Relaxed structures: amorphous C85B15 at 3.274 g/cm³

A learned potential made each cell by melting and quenching, and DFT then relaxed it at 0 K.

A cell of the glass, at a fixed density (B16C88), relaxed in r2SCAN+rVV10:
104
Lattice="8.5444 0 0 0 8.5444 0 0 0 8.5444" pbc="T T T"
C 3.784 1.225 0.178
C 4.397 8.441 0.219
B 0.017 1.836 0.332
C 5.839 6.196 0.315
C 2.124 4.285 0.721
C 4.397 6.248 0.679
C 8.321 7.788 0.746
C 7.501 3.024 0.796
C 6.144 2.258 0.922
C 4.873 3.146 0.866
C 2.314 2.875 0.953
B 6.725 7.81 0.977
C 1.786 0.208 1.082
C 8.076 5.436 1.07
C 3.718 2.232 1.242
C 6.743 6.073 1.285
C 1.881 6.454 1.299
C 0.383 0.544 1.353
C 4.048 7.598 1.364
C 0.42 6.526 1.587
C 2.572 7.738 1.775
C 4.949 4.129 1.929
C 7.749 4.138 1.852
C 2.556 5.145 1.879
C 4.132 5.35 1.857
B 6.126 1.333 2.138
C 1.622 2.873 2.32
C 6.188 8.345 2.334
B 0.104 3.002 2.398
C 6.433 4.38 2.507
C 6.376 5.853 2.691
C 4.827 7.604 2.669
B 3.833 1.992 2.85
C 0.045 0.524 2.88
C 1.886 4.27 3.004
C 4.911 6.115 3.003
C 0.259 6.325 3.11
C 4.597 3.366 3.21
C 8.132 1.926 3.348
C 2.476 7.899 3.283
C 7.292 8.168 3.349
C 2.152 1.816 3.363
C 6.648 2.053 3.35
C 6.109 3.372 3.536
B 0.526 4.895 3.529
C 7.385 6.666 3.547
C 1.437 0.408 3.615
C 4.583 0.954 3.713
C 3.982 8.169 3.815
B 1.644 6.722 3.879
C 5.89 1.258 4.342
C 3.986 4.082 4.34
C 2.468 3.94 4.364
C 4.627 5.47 4.412
C 2.147 2.523 4.592
C 6.826 0.17 4.723
B 8.339 2.103 4.889
B 6.587 3.915 4.853
C 6.965 6.414 4.97
C 0.235 4.7 5.146
C 2.232 6.088 5.125
C 1.037 8.503 5.084
C 5.996 5.27 5.192
C 4.396 7.582 5.178
B 5.117 2.114 5.398
C 1.761 4.726 5.448
C 3.781 6.209 5.401
C 8.229 0.625 5.501
C 7.913 3.428 5.535
C 6.105 7.643 5.452
C 4.362 3.392 5.569
C 1.024 7.005 5.604
C 8.274 6.077 5.713
C 2.038 1.942 5.865
C 2.126 0.528 5.959
B 3.812 0.005 6.243
C 4.557 1.305 6.433
C 5.703 5.235 6.682
C 3.817 3.992 6.842
C 4.156 5.477 6.751
C 7.36 3.048 6.902
B 2.037 4.127 6.891
C 7.976 0.432 6.952
C 1.841 2.686 7.022
B 6.151 7.695 7.028
B 7.898 6.216 7.248
B 1.254 7.266 7.156
C 2.342 8.448 7.291
C 6.133 3.916 7.378
C 7.405 1.616 7.522
C 6.305 6.271 7.487
C 3.718 7.759 7.609
C 4.676 1.874 7.681
C 8.439 7.811 7.747
C 4.807 3.351 7.882
C 3.634 6.31 7.901
C 7.467 3.893 8.088
C 6.114 1.392 8.243
C 1.382 4.804 8.159
C 8.387 5.066 8.217
C 1.57 2.123 8.337
B 2.076 6.2 8.292
C 2.324 0.861 8.435
C 5.88 8.494 8.373

A cell of the glass, at a fixed density (B14C83), relaxed in r2SCAN+rVV10:
97
Lattice="8.351 0 0 0 8.351 0 0 0 8.351" pbc="T T T"
C 2.467 3.488 0.035
C 3.965 0.111 0.053
C 4.885 3.719 0.079
B 0.192 7.3 0.155
C 7.369 3.911 0.417
C 3.501 5.763 0.45
C 6.106 5.885 0.375
C 6.265 1.757 0.473
C 3.658 4.286 0.567
C 0.444 2.038 0.709
C 4.889 2.321 0.668
C 6.036 4.45 0.726
C 6.382 0.292 0.82
C 0.025 5.049 0.761
C 1.628 7.874 0.947
C 7.444 2.576 1.04
C 7.456 6.204 1.022
B 4.84 6.475 1.099
C 4.92 8.053 1.109
B 1.631 3.056 1.369
B 0.964 0.84 1.495
C 1.276 4.923 1.569
C 2.559 5.758 1.61
B 3.985 1.923 1.923
B 3.644 4.729 2.127
C 6.965 8.233 2.112
C 5.861 4.62 2.157
C 7.538 7.013 2.153
C 2.218 7.086 2.189
C 4.391 0.489 2.384
C 2.745 2.599 2.534
B 7.344 2.75 2.525
C 5.047 5.659 2.475
C 0.993 4.383 2.791
C 0.78 1.069 3.075
C 6.758 4.038 3.06
C 3.375 7.978 3.09
C 6.685 0.641 3.332
C 3.278 3.839 3.293
C 8.164 6.445 3.319
C 5.335 1.137 3.382
C 8.083 4.849 3.351
C 1.308 6.854 3.396
C 7.818 1.683 3.463
C 2.006 1.872 3.626
C 4.991 6.016 3.841
C 1.989 4.34 3.871
C 1.211 8.253 3.939
C 2.554 0.514 4.091
C 4.147 7.097 4.069
C 5.133 2.104 4.438
B 4.308 3.584 4.432
C 1.945 5.839 4.446
C 6.512 4.12 4.525
C 7.702 7.063 4.66
C 1.692 3.097 4.761
C 7.951 4.495 4.783
C 6.726 8.254 4.844
C 7.718 2.108 4.88
C 5.366 5.009 4.865
B 3.311 6.161 4.977
C 6.374 2.757 5.109
C 0.381 8.122 5.135
C 0.301 3.213 5.287
B 3.189 0.575 5.5
C 7.76 0.81 5.576
C 4.187 1.778 5.625
B 8.074 5.811 5.559
B 4.257 7.518 5.618
C 1.278 6.149 5.83
C 5.681 8.005 5.898
C 3.893 3.229 5.994
C 2.534 3.437 5.976
C 1.236 7.569 6.101
C 5.118 5.295 6.405
C 3.866 6.143 6.391
C 6.248 3.085 6.587
B 5.111 1.03 6.66
C 0.418 3.304 6.806
C 2.084 0.052 6.858
C 4.964 3.825 6.909
C 7.575 5.528 6.935
C 6.386 7.4 7.008
C 7.623 1.054 7.057
C 1.756 4.014 7.108
C 1.654 5.532 7.129
B 7.431 3.93 7.226
C 1.78 1.392 7.266
C 6.339 1.771 7.309
C 6.173 6.025 7.26
C 0.459 1.934 7.497
C 2.937 6.262 7.575
C 2.753 2.104 7.9
C 0.348 5.819 7.864
C 7.324 8.156 7.885
C 2.71 7.73 8.02
C 3.981 1.485 8.193

A cell of the glass, at a fixed density (B16C88), relaxed in r2SCAN+rVV10:
104
Lattice="8.5444 0 0 0 8.5444 0 0 0 8.5444" pbc="T T T"
C 6.531 2.914 0.012
C 1.801 0.31 0.051
C 4.605 5.545 0.052
C 3.274 3.83 0.274
C 4.136 6.969 0.328
C 1.005 1.532 0.399
C 3.757 2.451 0.474
C 2.658 6.709 0.534
C 1.711 3.823 0.675
C 6.71 6.561 0.843
C 8.317 0.977 1.015
C 7.82 5.565 0.997
C 1.995 7.861 1.145
C 3.934 4.75 1.198
C 1.621 2.454 1.377
C 6.931 3.088 1.423
C 2.997 1.981 1.648
C 2.774 5.662 1.614
B 8.036 2.25 1.804
C 7.092 4.465 1.789
C 1.479 4.918 1.813
C 4.608 7.122 1.842
B 0.748 7.454 1.889
C 0.304 6.015 1.996
C 5.923 6.51 2.059
C 8.379 0.079 2.193
B 3.297 0.606 2.177
B 5.894 2.159 2.219
C 5.957 0.667 2.383
C 5.934 5.081 2.426
C 4.699 4.355 2.499
C 4.664 8.518 2.526
C 0.748 2.664 2.657
C 3.532 6.284 2.691
C 7.05 8.443 2.655
C 2.26 8.207 2.752
C 3.367 2.528 2.985
C 4.815 2.915 3.009
C 1.181 4.039 2.968
C 7.155 4.739 3.211
C 6.754 7.126 3.184
C 7.89 6.083 3.293
B 0.924 0.278 3.354
C 3.797 5.055 3.461
B 2.696 3.943 3.638
C 3.108 7.29 3.593
C 1.13 1.764 3.837
C 4.54 7.975 3.975
C 2.635 1.909 4.205
C 1.207 4.58 4.241
B 6.798 3.776 4.385
C 5.824 7.144 4.371
C 5.364 2.91 4.453
C 1.373 5.972 4.484
C 0.043 6.512 4.579
C 0.275 8.017 4.77
C 4.264 5.164 4.856
B 5.618 5.758 4.877
C 2.446 6.782 4.878
C 2.897 3.119 5.042
B 1.818 8.155 5.037
C 2.891 0.732 5.076
C 0.249 1.829 5.124
C 4.273 0.263 5.153
C 8.009 0.53 5.222
C 8.013 3.086 5.259
C 4.298 3.727 5.252
B 5.293 1.494 5.472
C 0.428 4.27 5.459
C 6.668 4.955 5.487
C 8.063 5.497 5.692
C 3.496 6.177 5.754
C 6.718 0.434 5.89
C 6.13 7.566 5.929
C 2.062 3.074 6.151
B 4.531 7.609 6.264
B 2.338 0.934 6.437
C 1.172 1.953 6.441
C 7.149 2.973 6.394
C 6.198 4.032 6.553
C 4.706 3.676 6.665
B 1.554 4.308 6.763
C 4.668 2.197 6.857
C 2.79 5.416 6.904
C 8.144 6.119 7.032
C 6.773 6.807 7.158
C 6.98 0.821 7.339
C 0.826 6.869 7.433
C 7.442 2.197 7.558
C 3.828 4.572 7.596
C 3.041 0.441 7.717
C 0.442 2.35 7.739
C 3.665 1.753 7.757
C 2.084 6.32 7.768
C 4.332 8.056 7.789
C 6.643 4.245 7.914
C 0.637 8.09 7.985
C 0.759 3.838 8.068
B 8.129 4.909 8.144
B 6.062 5.662 8.119
C 5.667 0.295 8.211
C 7.887 0.093 8.357
B 5.24 1.886 8.523
C 6.744 7.717 8.472

A cell of the glass, at a fixed density (B14C83), relaxed in r2SCAN+rVV10:
97
Lattice="8.351 0 0 0 8.351 0 0 0 8.351" pbc="T T T"
C 3.291 1.987 0.127
C 6.548 4.347 0.14
C 0.544 0.423 0.182
C 5.918 1.988 0.308
C 1.355 3.455 0.486
C 5.162 7.842 0.454
B 6.427 0.47 0.727
C 7.044 2.998 0.689
C 0.1 5.457 0.705
C 1.183 6.465 0.723
C 4.611 2.164 0.833
C 3.131 5.112 0.771
C 6.213 5.597 0.948
C 2.159 2.367 1.122
C 0.685 7.75 1.257
C 3.06 8.254 1.259
B 0.979 1.318 1.363
C 0.886 4.428 1.501
C 1.943 5.51 1.633
C 4.283 7.718 1.586
C 7.427 5.98 1.675
C 4.074 4.672 1.817
C 5.306 5.122 1.984
C 7.017 0.44 2.137
C 4.284 2.239 2.121
C 7.83 7.423 2.112
C 1.917 8.297 2.055
C 7.431 2.856 2.164
C 8.111 1.512 2.319
C 2.908 2.638 2.388
C 0.024 3.935 2.672
C 4.419 7.236 2.933
C 7.468 5.125 2.95
B 3.281 4.26 3.09
C 2.301 5.515 3.059
C 5.142 1.924 3.205
C 6.304 3.095 3.188
C 6.046 4.61 3.189
C 6.12 0.704 3.352
C 3.163 6.694 3.53
C 8.286 7.218 3.457
B 1.82 7.846 3.462
C 0.109 1.342 3.748
B 2.579 1.991 3.678
C 5.414 7.792 3.804
C 8.167 5.886 4.028
C 0.673 3.716 4.103
C 1.242 5.203 4.142
C 0.477 8.293 4.144
C 4.074 1.733 4.28
C 1.171 2.236 4.346
C 7.094 1.376 4.425
C 6.744 2.791 4.579
C 3.928 4.417 4.609
C 5.423 4.802 4.561
C 2.586 7.124 4.726
B 3.595 2.955 4.98
C 5.745 7.274 5.047
B 5.621 3.483 5.318
C 1.897 5.889 5.307
B 4.101 0.762 5.429
C 5.967 5.888 5.409
C 7.5 5.927 5.408
B 8.056 3.594 5.478
C 0.275 8.259 5.588
C 7.316 0.689 5.673
C 2.872 8.183 5.674
C 3.179 5.097 5.772
C 1.333 1.984 5.933
C 2.514 2.83 6.065
C 6.241 8.121 6.124
C 1.544 0.507 6.21
C 8.19 7.001 6.207
C 8.213 4.946 6.383
C 0.996 6.082 6.479
C 5.116 0.681 6.641
C 0.055 2.523 6.69
C 2.563 4.104 6.687
C 4.036 5.916 6.667
C 5.18 3.163 6.769
C 5.452 5.68 6.847
B 3.478 7.307 6.843
C 7.352 1.51 6.862
C 5.891 1.897 7.188
C 7.15 7.461 7.242
B 3.573 2.933 7.253
C 5.671 4.333 7.377
C 1.697 0.108 7.629
B 1.799 6.824 7.68
C 4.318 8.297 7.686
C 7.918 4.681 7.838
C 7.558 0.401 7.938
B 3.279 6.06 7.957
C 0.06 3.223 8.054
C 2.444 4.179 8.083
B 6.045 6.615 8.056
C 3.049 0.533 8.267

A cell of the glass, at a fixed density (B16C87), relaxed in r2SCAN+rVV10:
103
Lattice="8.5165 0 0 0 8.5165 0 0 0 8.5165" pbc="T T T"
C 3.364 4.094 0.066
C 5.927 4.653 0.073
C 0.996 2.862 0.163
C 8.341 6.25 0.247
C 6.405 8.289 0.253
C 1.018 7.097 0.39
B 4.588 0.683 0.464
C 2.202 6.314 0.708
C 4.632 4.09 0.831
B 2.187 3.598 0.922
C 7.291 4.338 0.87
C 3.329 7.19 1.09
C 1.091 8.428 1.09
C 8.373 0.717 1.208
B 4.906 2.611 1.268
C 4.624 6.389 1.265
C 5.709 0.019 1.384
B 0.487 2.105 1.398
C 7.778 5.636 1.534
C 1.888 5.179 1.576
C 7.391 3.184 1.767
C 6.265 2.329 1.871
C 4.361 5.044 1.994
C 5.435 7.293 2.075
B 2.062 0.246 2.206
C 6.325 0.982 2.304
C 2.618 2.871 2.36
B 0.553 5.369 2.411
C 1.696 1.737 2.494
C 3.949 2.314 2.499
C 7.69 0.582 2.586
C 2.931 5.158 2.611
B 6.793 6.571 2.609
C 3.132 7.702 2.585
B 8.406 3.063 2.94
B 6.49 3.529 3.024
C 5.295 4.56 3.148
C 4.559 7.812 3.181
C 2.356 3.947 3.357
C 2.617 6.472 3.402
C 7.54 7.816 3.406
B 5.454 0.578 3.555
C 8.273 1.613 3.62
C 0.856 4.121 3.579
C 1.094 6.378 3.561
C 4.393 1.684 3.665
C 5.823 5.806 3.657
C 1.136 1.465 3.814
C 0.312 7.505 4.024
C 4.529 3.624 4.072
C 4.807 6.798 4.29
C 6.572 2.913 4.351
C 6.526 8.312 4.487
C 3.145 3.802 4.568
C 0.744 5.375 4.69
C 3.437 6.437 4.704
C 7.491 1.943 4.826
C 3.913 1.558 5.022
B 8.458 3.859 5.014
C 1.711 1.533 5.114
B 2.917 0.428 5.238
C 5.47 3.259 5.169
C 7.888 5.228 5.228
B 6.421 5.764 5.32
C 5.816 7.263 5.336
C 0.53 7.784 5.321
C 2.811 2.519 5.371
C 3.156 5.107 5.364
C 7.085 0.723 5.476
C 1.768 5.298 5.814
C 3.024 7.534 5.786
C 5.008 1.985 5.947
C 8.276 2.691 5.985
C 5.538 4.553 5.999
C 8.353 0.284 6.096
C 0.742 1.581 6.276
B 1.596 7.171 6.257
C 4.133 4.816 6.443
C 6.027 0.967 6.456
C 5.413 7.956 6.667
B 7.557 5.488 6.783
C 2.837 2.509 6.872
C 3.954 7.61 7.048
C 4.33 2.365 7.201
C 7.365 3.056 7.234
C 6.44 4.316 7.174
C 1.549 5.238 7.17
C 3.677 3.652 7.252
C 8.242 8.199 7.411
B 4.08 6.05 7.475
C 1.631 1.859 7.574
C 7.518 6.864 7.594
C 1.162 7.821 7.635
C 6.609 1.726 7.703
C 0.249 5.084 7.747
C 6.129 7.221 7.896
C 2.686 5.46 8.094
C 1.973 0.421 8.265
C 5.157 1.866 8.301
C 8.339 3.746 8.251
C 7.51 0.598 8.419
C 5.327 6.07 8.455
C 3.415 8.323 8.456

A cell of the glass, at a fixed density (B14C83), relaxed in r2SCAN+rVV10:
97
Lattice="8.351 0 0 0 8.351 0 0 0 8.351" pbc="T T T"
C 8.097 7.253 0.192
C 0.091 2.155 0.378
C 5.515 6.693 0.398
C 0.04 4.701 0.54
B 3.953 2.157 0.711
C 3.408 8.012 0.714
C 1.558 2.057 0.825
C 2.157 3.509 0.775
C 5.991 3.971 0.767
C 1.088 7.583 0.819
B 1.977 6.141 0.889
C 4.587 4.51 0.953
C 6.942 7.032 1.236
C 6.166 1 1.268
C 3.546 3.486 1.319
C 1.367 4.7 1.383
C 3.473 0.834 1.55
C 7.205 4.517 1.48
C 4.663 5.939 1.463
C 3.319 6.667 1.518
C 7.497 1.924 1.568
C 1.077 0.097 2.014
B 4.841 1.24 2.042
C 2.054 1.27 1.958
C 6.849 8.278 2.132
C 6.961 5.844 2.279
C 8.143 0.73 2.422
C 7.304 3.225 2.429
C 3.498 3.185 2.814
C 1.31 4.754 2.795
C 5.5 5.929 2.803
B 5.817 3.359 2.907
C 2.979 7.04 2.937
C 4.71 2.346 3.035
B 2.174 2.267 3.149
B 1.507 7.486 3.14
C 0.926 6.021 3.499
C 1.312 3.513 3.579
C 5.265 4.67 3.589
C 3.889 7.821 3.634
C 6.373 8.136 3.596
C 8.144 3.366 3.732
C 7.764 5.903 3.654
C 5.248 7.161 3.743
C 3.76 4.421 3.751
C 0.075 0.835 3.925
B 2.903 5.776 3.859
C 4.556 1.598 4.289
C 1.246 0.02 4.441
C 3.517 0.571 4.51
C 5.837 0.871 4.549
C 2.131 1.245 4.501
C 7.567 4.606 4.473
B 7.394 7.211 4.548
C 7.983 2.01 4.641
C 6.584 2.035 4.889
C 6.111 4.527 4.913
C 1.703 6.007 4.874
C 1.941 3.582 4.98
C 3.491 3.821 5.083
C 5.512 6.987 5.267
C 4.399 2.648 5.405
C 5.838 3.119 5.361
C 1.718 2.26 5.641
C 1.347 7.325 5.635
C 1.414 4.784 5.663
C 5.596 0.051 5.788
C 8.234 4.707 5.824
B 6.068 5.739 5.944
C 8.178 7.266 6.01
B 4.04 0.357 6.056
C 0.229 2.107 6.073
B 3.588 4.904 6.24
C 4.47 6.219 6.326
C 3.896 1.861 6.633
B 6.672 2.158 6.626
C 7.909 5.915 6.593
B 8.03 3.456 6.682
C 2.436 2.235 6.941
C 3.784 7.417 6.891
C 6.474 0.533 6.973
C 2.187 4.828 6.957
C 2.234 7.259 7.027
C 7.84 8.23 7.241
C 0.305 1.176 7.405
C 5.548 5.782 7.471
C 1.927 3.568 7.665
C 1.755 5.994 7.689
C 4.78 1.913 7.843
B 5.826 3.1 7.828
C 1.774 1.243 7.859
C 5.147 4.485 7.904
C 0.102 5.921 7.937
C 0.254 3.498 8.041
C 5.563 0.665 8.167
C 4.616 7.823 8.232
C 2.108 8.194 8.201
